Relaxed surfaces of TaPt5Ti2 (P4/mmm)

Miller indices refer to the conventional cell with roughly a = 4.0 Å, c = 7.8 Å. A slab's termination, or an adsorbate's site, needn't be the most stable one. Unless it was free, the lattice is the bulk crystal's, which may come from another functional.

A (112) slab (40 Pt, 8 Ta and 16 Ti atoms), relaxed in RPBE:
64
Lattice="5.6406 0 0 0 19.6514 0 0 0 21.863" pbc="T T F"
Ti 0 1.872 7.403
Ti 2.82 1.922 7.412
Pt 1.426 4.345 7.416
Pt 4.214 4.345 7.416
Pt 1.427 9.301 7.447
Pt 4.213 9.301 7.447
Ti 0 11.697 7.403
Ti 2.82 11.748 7.412
Pt 1.426 14.171 7.416
Pt 4.214 14.171 7.416
Pt 1.427 19.127 7.447
Pt 4.213 19.127 7.447
Pt 2.82 6.752 7.485
Pt 2.82 16.577 7.485
Ta 0 6.756 7.746
Ta 0 16.582 7.746
Pt 1.412 2.498 9.639
Pt 4.228 2.498 9.639
Ta 2.82 5.013 9.595
Ti 0 9.807 9.574
Pt 1.412 12.324 9.639
Pt 4.228 12.324 9.639
Ta 2.82 14.839 9.595
Ti 0 19.633 9.574
Ti 2.82 0.009 9.69
Ti 2.82 9.835 9.69
Pt 0 4.975 9.854
Pt 0 14.801 9.854
Pt 1.421 7.442 9.96
Pt 4.22 7.442 9.96
Pt 1.421 17.268 9.96
Pt 4.22 17.268 9.96
Pt 1.399 0.876 11.903
Pt 4.241 0.876 11.903
Pt 1.399 10.702 11.903
Pt 4.241 10.702 11.903
Pt 2.82 3.343 12.009
Pt 2.82 13.169 12.009
Pt 1.408 5.82 12.225
Pt 4.232 5.82 12.225
Ti 0 8.309 12.173
Pt 1.408 15.646 12.225
Pt 4.232 15.646 12.225
Ti 0 18.135 12.173
Ta 0 3.305 12.268
Ti 2.82 8.337 12.289
Ta 0 13.131 12.268
Ti 2.82 18.162 12.289
Ta 2.82 1.562 14.117
Ta 2.82 11.388 14.117
Pt 0 1.567 14.378
Pt 1.394 3.973 14.447
Pt 4.246 3.973 14.447
Pt 1.393 8.843 14.416
Pt 4.248 8.843 14.416
Pt 0 11.392 14.378
Pt 1.394 13.799 14.447
Pt 4.246 13.799 14.447
Pt 1.393 18.669 14.416
Pt 4.248 18.669 14.416
Ti 0 6.396 14.451
Ti 2.82 6.447 14.46
Ti 0 16.222 14.451
Ti 2.82 16.272 14.46

A (112) slab with OH added as an adsorbate (1 H, 1 O, 40 Pt, 8 Ta and 16 Ti atoms, net moment 2.5 μB), relaxed in RPBE with the first 32 atoms held:
66
Lattice="5.6406 0 0 0 19.6514 0 0 0 21.863" pbc="T T F"
Ti 0 1.872 6.153
Ti 2.82 1.922 6.162
Pt 1.426 4.345 6.166
Pt 4.214 4.345 6.166
Pt 2.82 6.752 6.235
Pt 1.427 9.301 6.197
Pt 4.213 9.301 6.197
Ti 0 11.697 6.153
Ti 2.82 11.748 6.162
Pt 1.426 14.171 6.166
Pt 4.214 14.171 6.166
Pt 2.82 16.577 6.235
Pt 1.427 19.127 6.197
Pt 4.213 19.127 6.197
Ta 0 6.756 6.496
Ta 0 16.582 6.496
Ta 2.82 5.013 8.345
Ti 0 9.807 8.324
Ta 2.82 14.839 8.345
Ti 0 19.633 8.324
Ti 2.82 0.009 8.44
Pt 1.412 2.498 8.389
Pt 4.228 2.498 8.389
Ti 2.82 9.835 8.44
Pt 1.412 12.324 8.389
Pt 4.228 12.324 8.389
Pt 0 4.975 8.604
Pt 0 14.801 8.604
Pt 1.421 7.442 8.71
Pt 4.22 7.442 8.71
Pt 1.421 17.268 8.71
Pt 4.22 17.268 8.71
Pt 1.411 0.848 10.646
Pt 4.254 0.876 10.64
Pt 1.401 10.679 10.621
Pt 4.244 10.705 10.655
Pt 2.806 13.19 10.719
Pt 2.825 3.338 10.756
Ti 0.002 8.313 10.935
Ti 0.002 18.1 10.931
Ta 0.013 3.292 11.016
Pt 1.419 5.815 10.965
Pt 4.246 5.816 10.976
Ti 2.822 8.322 11.045
Ta 0.033 13.125 10.966
Pt 1.437 15.667 11.02
Ti 2.822 18.126 11.049
Pt 4.258 15.668 11.081
Ta 2.804 11.318 12.848
Ta 2.816 1.58 12.857
Pt 0.054 1.566 13.125
Pt 0.105 11.343 13.114
Pt 4.209 13.609 13.107
Pt 4.209 18.793 13.113
Pt 4.252 3.949 13.2
Pt 1.396 3.989 13.206
Ti 0.017 6.376 13.209
Ti 2.841 6.407 13.208
Pt 1.386 8.768 13.203
Pt 4.243 8.834 13.186
Pt 1.375 13.822 13.153
Pt 1.371 18.618 13.162
Ti 2.892 16.289 13.402
Ti 5.628 16.253 13.398
O 4.261 16.058 14.901
H 4.296 15.229 15.413
